Relaxed structures: I41/amd Sn(100) on Cmcm Y3Ge4(001)

5 cells of Sn(100) on 4 of Y3Ge4(001), with [010] along [1-10]; the film is strained by −2.4% and −4.7% in the plane and +2.4% along its normal. The learned potential PET-MAD placed the film on the substrate, for up to three pairs of terminations. DFT then relaxed up to 6 Å on each side of the interface, with the rest of the substrate held and the rest of the film rigid, and the same atoms of each slab alone.

The interface (Ge32Sn40Y24), relaxed in r2SCAN+rVV10:
96
Lattice="-2.0332 5.3167 0 -14.2324 -5.3167 0 0 0 38.4" pbc="T T F"
Ge -12.198 -0.581 7.042
Ge -8.132 -0.581 7.042
Ge -4.065 -0.581 7.042
Ge -2.032 4.736 7.042
Y -12.199 -3.563 8.143
Y -10.166 1.754 8.143
Y -6.099 1.754 8.143
Y -2.033 1.754 8.143
Ge -14.237 -1.264 8.381
Ge -10.171 -1.264 8.381
Ge -6.104 -1.264 8.381
Ge -4.071 4.052 8.381
Ge -14.229 -2.95 10.303
Ge -10.163 -2.95 10.303
Ge -8.13 2.366 10.303
Ge -4.063 2.366 10.303
Y -12.2 -0.5 10.402
Y -8.134 -0.5 10.402
Y -4.068 -0.5 10.402
Y -2.034 4.817 10.402
Ge -14.232 -1.276 12.355
Ge -10.166 -1.276 12.355
Ge -6.1 -1.276 12.355
Ge -4.066 4.041 12.355
Y -12.199 -3.515 12.529
Y -10.166 1.802 12.529
Y -6.1 1.802 12.529
Y -2.033 1.802 12.529
Ge -12.199 0 13.903
Ge -8.133 0 13.903
Ge -4.066 0 13.903
Ge 0 0 13.903
Y -14.237 -1.819 15.273
Y -10.164 -1.829 15.273
Y -6.106 -1.82 15.275
Y -4.066 3.488 15.271
Ge -12.213 -4.055 15.445
Ge -10.146 1.248 15.437
Ge -2.013 1.249 15.433
Ge -6.116 1.261 15.448
Y -12.197 0.481 17.37
Y -4.062 0.48 17.367
Y -14.244 -4.824 17.466
Ge -12.221 -2.4 17.517
Ge -8.146 -2.419 17.481
Y -8.147 0.489 17.469
Ge -6.126 2.918 17.52
Ge -2.047 2.904 17.469
Ge -12.05 -4.074 19.411
Ge -10.306 1.221 19.425
Ge -5.949 1.232 19.402
Ge -2.17 1.233 19.42
Y -6.193 -1.858 19.627
Y -14.323 -1.85 19.603
Y -10.157 -1.816 19.721
Y -4.056 3.508 19.697
Sn -14.184 -4.847 20.992
Sn -8.087 0.466 20.99
Sn -5.36 1.782 22.236
Sn -2.155 2.661 22.23
Sn -11.454 -3.547 22.294
Sn -8.272 -2.646 22.254
Sn -13.495 -1.274 22.52
Sn -5.374 -1.26 22.541
Sn -10.667 -0.257 22.494
Sn -2.549 -0.272 22.465
Sn -10.852 -3.399 25.338
Sn -8.035 -2.281 25.298
Sn -2.284 -0.199 25.345
Sn -5.135 1.843 25.328
Sn -2.276 2.864 25.319
Sn -13.716 -4.446 25.397
Sn -13.684 -1.386 25.386
Sn -5.195 -1.21 25.41
Sn -10.791 -0.348 25.383
Sn -7.952 0.778 25.391
Sn -14.031 -4.543 28.375
Sn -11.185 -3.479 28.375
Sn -8.339 -2.416 28.375
Sn -5.492 -1.352 28.375
Sn -13.355 -1.258 28.374
Sn -2.646 -0.289 28.375
Sn -10.508 -0.195 28.374
Sn -7.662 0.869 28.374
Sn -4.815 1.932 28.374
Sn -1.969 2.996 28.374
Sn -13.704 -4.435 31.361
Sn -10.857 -3.371 31.361
Sn -8.011 -2.308 31.361
Sn -13.665 -1.38 31.369
Sn -5.164 -1.245 31.361
Sn -10.818 -0.316 31.369
Sn -2.318 -0.181 31.361
Sn -7.972 0.747 31.369
Sn -5.125 1.81 31.369
Sn -2.279 2.874 31.369

The strained slab of I41/amd Sn(100) alone (Sn40), relaxed in r2SCAN+rVV10:
40
Lattice="-2.0332 5.3167 0 -14.2324 -5.3167 0 0 0 22.4" pbc="T T F"
Sn -14.155 -4.633 6.77
Sn -11.308 -3.569 6.776
Sn -8.462 -2.506 6.769
Sn -5.615 -1.441 6.774
Sn -13.309 -1.282 6.777
Sn -2.769 -0.378 6.772
Sn -10.462 -0.219 6.779
Sn -7.616 0.845 6.782
Sn -4.77 1.909 6.776
Sn -1.923 2.971 6.783
Sn -13.86 -4.526 9.686
Sn -11.013 -3.463 9.691
Sn -8.167 -2.399 9.685
Sn -13.606 -1.391 9.691
Sn -5.32 -1.336 9.689
Sn -10.759 -0.328 9.692
Sn -2.474 -0.273 9.688
Sn -7.913 0.735 9.695
Sn -5.067 1.799 9.69
Sn -2.22 2.862 9.695
Sn -14.071 -4.599 12.7
Sn -11.225 -3.536 12.7
Sn -8.378 -2.473 12.7
Sn -5.532 -1.409 12.7
Sn -13.394 -1.315 12.699
Sn -10.548 -0.252 12.699
Sn -2.685 -0.346 12.7
Sn -7.701 0.812 12.699
Sn -4.855 1.875 12.699
Sn -2.008 2.939 12.699
Sn -13.743 -4.492 15.685
Sn -10.897 -3.428 15.685
Sn -8.05 -2.365 15.685
Sn -13.704 -1.437 15.694
Sn -5.204 -1.302 15.685
Sn -10.858 -0.373 15.694
Sn -2.358 -0.238 15.685
Sn -8.011 0.69 15.694
Sn -5.165 1.753 15.694
Sn -2.318 2.817 15.694

The interface (Ge32Sn40Y24), relaxed in r2SCAN+rVV10:
96
Lattice="-2.0332 5.3167 0 -14.2324 -5.3167 0 0 0 38.4" pbc="T T F"
Ge -14.231 -2.832 7.295
Ge -10.165 -2.832 7.295
Ge -8.132 2.484 7.295
Ge -4.065 2.484 7.295
Y -12.199 -0.603 7.362
Y -8.133 -0.603 7.362
Y -4.066 -0.603 7.362
Y -2.033 4.714 7.362
Ge -14.234 -1.331 9.349
Ge -10.168 -1.331 9.349
Ge -6.101 -1.331 9.349
Ge -4.068 3.986 9.349
Y -12.199 -3.574 9.517
Y -10.166 1.742 9.517
Y -6.099 1.742 9.517
Y -2.033 1.742 9.517
Ge -12.199 -0.043 10.869
Ge -8.133 -0.043 10.869
Ge -4.066 -0.043 10.869
Ge -2.033 5.273 10.869
Y -14.232 -1.802 12.281
Y -10.166 -1.802 12.281
Y -6.1 -1.802 12.281
Y -4.066 3.515 12.281
Ge -12.199 -4.041 12.455
Ge -10.166 1.276 12.455
Ge -6.1 1.276 12.455
Ge -2.033 1.276 12.455
Y -14.232 -4.832 14.459
Ge -12.199 -2.416 14.459
Ge -8.133 -2.416 14.459
Y -12.199 0.485 14.459
Y -8.133 0.484 14.459
Y -4.066 0.484 14.459
Ge -6.1 2.901 14.459
Ge -2.033 2.901 14.459
Ge -12.251 -4.014 16.435
Ge -10.13 1.293 16.431
Ge -6.148 1.301 16.436
Ge -1.998 1.295 16.432
Y -14.241 -1.778 16.577
Y -10.173 -1.803 16.646
Y -6.108 -1.779 16.574
Y -4.073 3.513 16.647
Ge -12.204 0.119 17.892
Ge -4.074 0.11 17.903
Ge -8.18 -0.141 18.188
Ge -2.079 5.164 18.204
Y -12.275 -3.568 19.383
Ge -14.172 -1.229 19.395
Ge -6.043 -1.219 19.387
Y -10.158 1.835 19.375
Y -6.181 1.757 19.383
Y -2.022 1.83 19.376
Ge -10.274 -1.222 19.605
Ge -4.169 4.09 19.608
Sn -14.234 -3.87 22.005
Sn -13.817 -0.596 22.019
Sn -5.689 -0.61 22.019
Sn -8.14 1.463 22.001
Sn -8.518 -1.651 22.075
Sn -10.988 0.385 22.1
Sn -2.848 0.353 22.092
Sn -2.409 3.647 22.083
Sn -11.343 -2.68 22.227
Sn -5.236 2.606 22.236
Sn -14.107 -3.773 24.95
Sn -8.257 1.431 24.949
Sn -11.283 -2.708 25.131
Sn -8.41 -1.681 25.064
Sn -13.963 -0.654 25.116
Sn -5.577 -0.577 25.115
Sn -11.114 0.389 25.081
Sn -2.711 0.454 25.078
Sn -5.442 2.504 25.129
Sn -2.56 3.535 25.062
Sn -14.371 -3.866 28.086
Sn -11.524 -2.803 28.086
Sn -8.678 -1.739 28.086
Sn -5.831 -0.676 28.086
Sn -13.694 -0.581 28.086
Sn -2.985 0.387 28.086
Sn -10.847 0.482 28.086
Sn -8.001 1.545 28.086
Sn -5.154 2.609 28.086
Sn -2.308 3.672 28.086
Sn -14.043 -3.758 31.072
Sn -11.197 -2.695 31.072
Sn -8.35 -1.632 31.072
Sn -14.004 -0.703 31.081
Sn -5.503 -0.568 31.072
Sn -11.157 0.36 31.081
Sn -2.657 0.495 31.072
Sn -8.311 1.423 31.081
Sn -5.464 2.487 31.081
Sn -2.618 3.55 31.081

The interface (Ge32Sn40Y24), relaxed in r2SCAN+rVV10:
96
Lattice="-2.0332 5.3167 0 -14.2324 -5.3167 0 0 0 38.4" pbc="T T F"
Y -12.197 -3.504 7.331
Ge -14.235 -1.364 7.337
Ge -10.169 -1.364 7.337
Ge -6.103 -1.364 7.337
Y -10.164 1.813 7.331
Y -6.098 1.813 7.331
Y -2.031 1.813 7.331
Ge -4.069 3.953 7.337
Ge -14.23 -2.96 9.362
Ge -10.164 -2.96 9.362
Y -12.199 -0.568 9.391
Y -8.133 -0.568 9.391
Y -4.066 -0.568 9.391
Ge -8.131 2.357 9.362
Ge -4.064 2.357 9.362
Y -2.033 4.748 9.391
Ge -14.233 -1.295 11.42
Ge -10.167 -1.295 11.42
Ge -6.1 -1.295 11.42
Ge -4.067 4.021 11.42
Y -12.199 -3.54 11.568
Y -10.166 1.777 11.568
Y -6.099 1.777 11.568
Y -2.033 1.777 11.568
Ge -12.199 0 12.951
Ge -8.133 0 12.951
Ge -4.066 0 12.951
Ge 0 0 12.951
Y -14.232 -1.802 14.324
Y -10.166 -1.802 14.324
Y -6.1 -1.802 14.324
Y -4.066 3.515 14.324
Ge -12.199 -4.041 14.499
Ge -10.166 1.276 14.499
Ge -6.1 1.276 14.499
Ge -2.033 1.276 14.499
Y -14.229 -4.828 16.453
Ge -12.219 -2.383 16.506
Ge -8.14 -2.401 16.543
Y -12.192 0.502 16.491
Y -8.13 0.49 16.453
Y -4.057 0.5 16.491
Ge -6.118 2.933 16.507
Ge -2.038 2.915 16.545
Ge -12.196 -3.937 18.483
Ge -10.166 1.331 18.528
Ge -2.029 1.327 18.527
Ge -6.09 1.377 18.484
Y -14.234 -1.8 18.803
Y -6.098 -1.802 18.797
Y -10.155 -1.817 18.901
Y -4.052 3.497 18.899
Ge -14.211 -5.02 19.584
Ge -8.109 0.3 19.575
Ge -12.228 0.278 19.721
Ge -4.087 0.271 19.729
Sn -10.858 -3.403 21.98
Sn -8.029 -2.369 21.971
Sn -4.788 1.913 21.963
Sn -1.934 2.92 21.973
Sn -13.371 -1.315 22.055
Sn -5.234 -1.298 22.051
Sn -10.432 -0.251 22.055
Sn -2.276 -0.257 22.055
Sn -13.674 -4.439 22.192
Sn -7.611 0.879 22.186
Sn -11.034 -3.501 25.028
Sn -8.18 -2.427 24.974
Sn -5.339 -1.363 25.031
Sn -13.204 -1.269 25.037
Sn -4.649 1.887 25.005
Sn -1.812 2.978 24.973
Sn -13.895 -4.572 25.143
Sn -2.485 -0.34 25.053
Sn -10.358 -0.207 25.058
Sn -7.506 0.863 25.147
Sn -13.605 -4.456 28.064
Sn -10.758 -3.393 28.064
Sn -7.912 -2.329 28.064
Sn -13.469 -1.361 28.064
Sn -5.065 -1.266 28.064
Sn -10.622 -0.297 28.064
Sn -2.219 -0.203 28.064
Sn -7.776 0.766 28.064
Sn -4.929 1.829 28.064
Sn -2.083 2.893 28.064
Sn -13.915 -4.578 31.059
Sn -11.068 -3.514 31.059
Sn -8.222 -2.451 31.059
Sn -5.375 -1.388 31.059
Sn -13.141 -1.253 31.05
Sn -2.529 -0.324 31.059
Sn -10.294 -0.189 31.05
Sn -7.448 0.874 31.05
Sn -4.601 1.937 31.05
Sn -1.755 3.001 31.05
